Relaxed point defects in SiSe2 (Ibam)

Each is one defect in a periodic cell, named by the atoms that it adds and removes. Nearby atoms may have rearranged, and its site needn't be the most stable one. Unless it was free, the lattice is the bulk crystal's, which may come from another functional.

Zn in place of one Si atom (Se32Si15Zn, charge -2), relaxed in r2SCAN+rVV10:
48
Lattice="0 0 -11.6978 -11.9968 0 0 -5.9984 9.575 -5.8489" pbc="T T T"
Si -11.959 9.57 -16.082
Zn -6.061 9.566 -16.065
Se -7.775 6.003 -14.731
Se -13.635 5.954 -14.577
Se -10.685 8.361 -14.628
Se -16.684 8.326 -14.439
Si -8.966 4.732 -13.253
Si -11.953 9.565 -13.159
Si -14.982 4.866 -13.083
Se -10.739 1.3 -11.841
Se -7.6 3.658 -11.766
Se -10.316 5.871 -11.799
Se -4.658 1.176 -11.685
Se -13.261 8.407 -11.691
Se -7.31 8.351 -11.664
Se -13.76 3.602 -11.624
Se -4.209 6.14 -11.635
Si -8.984 4.757 -10.31
Si -15.013 4.85 -10.179
Si -11.946 9.573 -10.234
Se -10.23 3.48 -8.886
Se -7.244 1.184 -8.767
Se -7.813 6.04 -8.83
Se -16.749 8.404 -8.787
Se -10.675 8.374 -8.767
Se -4.384 3.73 -8.731
Se -13.683 5.96 -8.684
Se -1.429 1.257 -8.602
Si -0.063 0.006 -7.36
Si -9.035 4.743 -7.404
Si -3.042 4.819 -7.236
Se -7.356 8.262 -6
Se -4.646 1.163 -5.853
Se -7.677 3.613 -5.947
Se -10.402 5.815 -5.918
Se -13.269 8.414 -5.852
Se -10.799 1.227 -5.819
Se -13.814 3.545 -5.792
Se -4.26 6.08 -5.77
Si -9.018 4.725 -4.46
Si -0.056 0.006 -4.377
Si -15.003 4.83 -4.329
Se -10.188 3.437 -2.982
Se -7.231 1.197 -2.925
Se -1.354 1.187 -2.936
Se -4.329 3.714 -2.834
Si -5.953 0.004 -1.457
Si -0.055 0.006 -1.394

Zn in place of one Si atom (Se32Si15Zn), relaxed in r2SCAN+rVV10:
48
Lattice="0 0 -11.6978 -11.9968 0 0 -5.9984 9.575 -5.8489" pbc="T T T"
Si -12.018 9.569 -16.084
Se -16.815 8.814 -15.135
Se -10.727 8.334 -14.659
Se -7.689 6.023 -14.621
Se -13.774 6.079 -14.541
Si -8.996 4.769 -13.216
Si -11.955 9.543 -13.153
Si -14.985 4.772 -13.11
Se -7.799 3.468 -11.77
Se -10.303 5.934 -11.75
Se -6.918 8.357 -11.779
Se -4.733 1.234 -11.659
Se -13.696 3.538 -11.672
Se -13.227 8.361 -11.669
Se -4.261 5.94 -11.627
Se -10.839 0.807 -11.154
Zn -1.313 0.012 -10.251
Si -9.032 4.71 -10.301
Si -14.958 4.745 -10.185
Si -11.924 9.573 -10.235
Se -7.725 5.95 -8.911
Se -10.27 3.553 -8.768
Se -7.283 1.163 -8.735
Se -4.324 3.664 -8.707
Se -13.626 5.907 -8.742
Se -16.547 8.336 -8.687
Se -10.627 8.425 -8.749
Se -1.672 1.435 -8.431
Si -12.016 0.285 -7.455
Si -8.958 4.798 -7.369
Si -14.968 4.804 -7.259
Si -6 9.309 -7.162
Se -7.618 8.11 -6.189
Se -4.622 1.142 -5.871
Se -10.597 1.309 -5.933
Se -7.591 3.701 -5.904
Se -10.299 5.932 -5.902
Se -13.284 8.406 -5.886
Se -13.69 3.659 -5.751
Se -4.273 6.024 -5.828
Si -11.725 0.017 -4.383
Si -8.929 4.836 -4.443
Si -15.002 4.854 -4.328
Se -7.224 1.217 -2.954
Se -10.233 3.607 -3.034
Se -4.255 3.588 -2.896
Se -0.96 1.207 -2.827
Si -5.962 0.028 -1.469

Zn in place of one Si atom (Se32Si15Zn, charge -1, atomic moments summing to 0.6 μB), relaxed in r2SCAN+rVV10:
48
Lattice="0 0 -11.6978 -11.9968 0 0 -5.9984 9.575 -5.8489" pbc="T T T"
Si -11.941 9.563 -16.071
Se -7.741 5.977 -14.795
Se -10.655 8.372 -14.612
Se -13.665 5.994 -14.521
Se -16.68 8.435 -14.465
Si -8.947 4.741 -13.301
Si -11.944 9.562 -13.146
Si -14.98 4.871 -13.026
Se -10.763 1.277 -11.9
Se -7.597 3.638 -11.82
Se -10.278 5.901 -11.848
Se -4.643 1.159 -11.689
Se -13.261 8.394 -11.69
Se -7.295 8.353 -11.73
Se -13.735 3.639 -11.561
Se -4.233 6.113 -11.572
Si -8.966 4.756 -10.367
Zn -0.11 0.062 -10.239
Si -11.958 9.561 -10.223
Si -6.061 9.555 -10.247
Si -15.012 4.857 -10.109
Se -10.233 3.492 -8.949
Se -7.78 6.009 -8.877
Se -7.235 1.174 -8.762
Se -16.754 8.367 -8.819
Se -10.689 8.35 -8.763
Se -4.379 3.718 -8.673
Se -1.43 1.329 -8.607
Se -13.701 5.982 -8.613
Si -9.025 4.728 -7.457
Si -0.07 0.086 -7.359
Si -6.064 9.518 -7.286
Si -11.956 9.561 -7.298
Si -3.052 4.821 -7.176
Se -7.69 3.572 -6.002
Se -10.382 5.82 -5.976
Se -7.331 8.22 -5.979
Se -4.653 1.164 -5.828
Se -10.817 1.266 -5.8
Se -13.261 8.399 -5.827
Se -13.804 3.577 -5.721
Se -4.297 6.056 -5.711
Si -9.007 4.717 -4.522
Si -15.017 4.837 -4.26
Se -10.206 3.477 -3.028
Se -1.393 1.111 -2.941
Se -7.246 1.178 -2.91
Se -4.314 3.692 -2.765
